Monoclinic CaInO2I from first principles

CaInO2I was built from CaInO2Cl (C2/m; itself a constructed crystal) by replacing Cl by I.

How was it computed?
Our DFT code relaxed the cell in HSE06, with our DFT code's soft PAW datasets, plane waves to 420 eV, Gaussian smearing of 0.02 eV. A copy was also relaxed with r2SCAN (our DFT code) and the machine-learned potential MACE-MPA-0.

Computing times, on virtual CPUs of a shared AMD EPYC server
Method | k-points | One run
HSE06 (our DFT code) | 7×7×3 | 72 s on 4 CPUs
r2SCAN (our DFT code) | 7×7×3 | 74 s on 1 CPU
r2SCAN+D3(BJ)-ATM (our DFT code) | 7×7×3 | 35 s on 1 CPU
revM11 (VASP) | 4×4×2 | not given
MACE-MPA-0 | n/a | under 1 s on 1 CPU
One run is the wall time to compute the 10-atom cell from scratch, at fixed geometry with those k-points, plus any analysis of its bands, orbitals and charges, which differs between methods.

Spin-orbit coupling is left out of the properties listed below, though the crystal holds I. The formation energy's elemental references include the I2 molecule.

Where are the atoms?
The crystal is monoclinic (C2/m). Its primitive cell in fractional coordinates:
a, b, c = 5.999, 5.999, 9.307 Å; α, β, γ = 101.41°, 101.41°, 39.4°
O 0.1834 0.1834 0.05
O 0.8166 0.8166 0.95
O 0.4659 0.4659 0.8412
O 0.5341 0.5341 0.1588
I 0.1593 0.1593 0.6347
I 0.8407 0.8407 0.3653
Ca 0.1063 0.1063 0.2653
Ca 0.8937 0.8937 0.7347
In 0.3649 0.3649 0.0198
In 0.6351 0.6351 0.9802

What does the calculation predict?
Band gap (eV): HSE06 gives 2.82, r2SCAN gives 2.35
Formation energy (eV/atom): HSE06 gives −1.985, r2SCAN gives −2.171, MACE-MPA-0 gives −2.030
Volume per atom (Å³): HSE06 gives 20.78, r2SCAN gives 20.71, MACE-MPA-0 gives 21.35
Bulk modulus (GPa): MACE-MPA-0 gives 52

In HSE06 the gap is indirect. revM11 typically makes a semiconductor's gap 4.3 eV too wide. The hybrid revM11 in the program VASP disagrees on the band gap, giving 7.69 eV. MN15-L in the program VASP has no result, as it failed a test of convergence.

What is known of its stability?
At 0 K, HSE06 finds no imaginary vibration at the zone centre.